Relaxed structures from a DFT study of the reaction C4H9* → C4H8 + H* at a full inhibitor layer of butanethiol (bound by BuSH → C4H9* + S* + ½ H2; 2.7 per nm²) on bare W(110)

They can include metastable forms and reference structures, such as a clean host or a free molecule. Learned potentials proposed many of the starting structures, and made any amorphous part.

A slab (C12H28S4W84), relaxed in r2SCAN+rVV10 with the first 42 atoms held:
128
Lattice="12.9382 0 0 -5.9863 11.47 0 0 0 27.5" pbc="T T F"
W 3.862 0.273 6
W 11.586 0.819 6
W 6.373 1.365 6
W 1.159 1.912 6
W 8.883 2.458 6
W 3.669 3.004 6
W -1.545 3.55 6
W 6.179 4.096 6
W 0.965 4.643 6
W 8.69 5.189 6
W 3.476 5.735 6
W -1.738 6.281 6
W 5.986 6.827 6
W 0.772 7.374 6
W 8.497 7.92 6
W 3.283 8.466 6
W -1.931 9.012 6
W 5.793 9.558 6
W 0.579 10.104 6
W -4.635 10.651 6
W 3.09 11.197 6
W 0 0 8.235
W 7.724 0.546 8.235
W 2.51 1.092 8.235
W 10.235 1.639 8.235
W 5.021 2.185 8.235
W -0.193 2.731 8.235
W 7.531 3.277 8.235
W 2.317 3.823 8.235
W 10.042 4.37 8.235
W 4.828 4.916 8.235
W -0.386 5.462 8.235
W 7.338 6.008 8.235
W 2.124 6.554 8.235
W -3.09 7.101 8.235
W 4.635 7.647 8.235
W -0.579 8.193 8.235
W 7.145 8.739 8.235
W 1.931 9.285 8.235
W -3.283 9.832 8.235
W 4.441 10.378 8.235
W -0.772 10.924 8.235
W -1.538 3.539 10.422
W 3.271 8.484 10.442
W 3.869 0.264 10.471
W 11.586 0.817 10.474
W 6.363 1.362 10.467
W 1.162 1.904 10.478
W 8.878 2.452 10.478
W 3.669 2.983 10.49
W 6.182 4.107 10.493
W 0.971 4.624 10.469
W 8.701 5.192 10.469
W 3.469 5.742 10.486
W -1.741 6.282 10.499
W 5.973 6.834 10.461
W 0.768 7.358 10.48
W 8.484 7.916 10.478
W -1.943 9.004 10.494
W 5.786 9.562 10.473
W 0.58 10.102 10.455
W -4.63 10.655 10.499
W 3.094 11.211 10.47
W 7.77 0.524 12.645
W -0.217 2.708 12.62
W 7.533 3.227 12.642
W 10.05 4.32 12.604
W 4.77 4.894 12.649
W 2.111 6.564 12.626
W 7.151 8.74 12.633
W 1.905 9.226 12.583
W 4.418 10.36 12.646
W -0.783 10.929 12.631
W 2.559 1.09 12.691
W 10.266 1.612 12.699
W 5.066 2.212 12.722
W 2.328 3.863 12.691
W -0.424 5.432 12.688
W 7.355 6.049 12.694
W -3.088 7.096 12.716
W 4.613 7.694 12.66
W -0.562 8.261 12.676
W -3.339 9.788 12.736
W -5.959 11.435 12.677
H 1.313 5.276 13.77
C 9.452 0.323 14.376
C 4.369 0.889 14.397
S 1.356 2.417 14.421
S 8.485 4.641 14.398
S 5.585 6.34 14.415
S -1.388 6.86 14.444
C -5.105 9.94 14.442
H 8.347 0.191 14.629
H 10.562 2.266 14.601
H 5.506 2.819 14.623
H 3.305 0.73 14.691
H -2.84 9.839 14.715
H 3.909 10.808 14.71
H 7.248 10.871 14.713
H -1.132 11.376 14.69
H 7.171 9.129 14.834
C 10.012 1.456 15.222
C 4.934 2.018 15.242
C -3.831 9.944 15.288
H 9.188 2.042 15.641
H 4.115 2.598 15.674
H 11.852 0.541 15.811
H 6.75 1.043 15.799
H -3.86 7.869 15.84
H -3.723 10.92 15.771
C 11.02 1.068 16.291
C 5.933 1.573 16.302
C -3.782 8.84 16.339
H -0.936 2.996 16.363
H 6.976 3.464 16.485
H -1.626 8.843 16.549
H 5.436 0.841 16.948
H 10.544 0.356 16.975
C 11.533 2.285 17.047
H -4.668 8.943 16.976
C 6.469 2.736 17.123
C -2.516 8.918 17.178
H 10.715 2.801 17.555
H 5.659 3.255 17.64
H -2.468 9.863 17.725
H -0.664 2.004 17.797
H 7.181 2.391 17.875
H -2.475 8.106 17.905
